Relaxed surfaces of CaB2C6 (Fmm2)

Miller indices refer to the conventional cell with roughly a = 5.1 Å, b = 8.9 Å, c = 9.0 Å. A slab's termination, or an adsorbate's site, needn't be the most stable one. Unless it was free, the lattice is the bulk crystal's, which may come from another functional.

A (010) slab (12 B, 36 C and 6 Ca atoms), relaxed in r2SCAN:
54
Lattice="5.1453 0 0 0 9.0101 0 0 0 28.2938" pbc="T T F"
Ca 0 8.947 7.768
B 0 3.041 9.629
C 1.293 5.257 9.645
C 3.853 5.257 9.645
C 0 1.489 9.74
C 2.573 1.492 9.733
B 2.573 3.044 9.69
C 1.286 3.824 9.656
C 3.859 3.824 9.656
C 0 5.987 9.696
C 2.573 5.984 9.659
B 2.573 7.517 9.675
C 1.289 0.761 9.774
C 3.856 0.761 9.774
C 1.287 8.317 9.784
C 3.858 8.317 9.784
B 0 7.515 9.857
Ca 0 4.547 11.881
Ca 2.573 9.006 11.974
C 2.573 1.5 14.141
B 2.573 3.041 14.051
C 1.286 3.83 14.111
C 3.859 3.83 14.111
C 1.286 5.278 14.123
C 3.86 5.278 14.123
C 0 6.005 14.125
B 0 7.548 14.108
C 1.286 0.773 14.171
C 3.86 0.773 14.171
C 0 1.5 14.169
B 0 3.043 14.186
C 2.573 6.005 14.153
B 2.573 7.546 14.243
C 1.286 8.335 14.182
C 3.859 8.335 14.182
Ca 2.573 4.501 16.32
Ca 0 0.042 16.413
B 0 3.01 18.436
C 1.287 3.812 18.51
C 3.858 3.812 18.51
C 1.289 5.266 18.52
C 3.856 5.266 18.52
C 1.293 0.752 18.649
C 3.853 0.752 18.649
C 0 1.482 18.598
C 2.573 1.478 18.634
B 2.573 3.012 18.619
C 0 5.994 18.554
C 2.573 5.997 18.561
B 2.573 7.549 18.603
C 1.286 8.329 18.638
C 3.859 8.329 18.638
B 0 7.546 18.665
Ca 0 4.442 20.526

A (010) slab (6 B, 18 C and 3 Ca atoms), relaxed in r2SCAN with the first 9 atoms held:
27
Lattice="5.1453 0 0 -2.5726 4.505 0 0 0 26.1503" pbc="T T F"
Ca 2.573 0.004 11.935
C 1.286 0.762 14.147
C 3.859 0.762 14.147
C 2.573 1.489 14.132
B 2.573 3.031 14.078
C -1.286 3.819 14.147
C 1.286 3.819 14.147
C 0 1.489 14.162
B 0 3.031 14.216
Ca 0 0.041 7.536
B 0 3.055 9.596
C 1.287 0.785 9.691
C 3.859 0.785 9.691
C 0 1.512 9.664
C 2.573 1.512 9.688
C -1.287 3.844 9.682
C 1.287 3.844 9.682
B 2.573 3.054 9.753
Ca 0 0.003 16.394
C 1.291 0.668 18.617
C 3.855 0.668 18.617
C 0 1.4 18.605
C 2.573 1.397 18.602
B 0 2.941 18.588
B 2.573 2.935 18.634
C -1.286 3.746 18.593
C 1.286 3.746 18.593
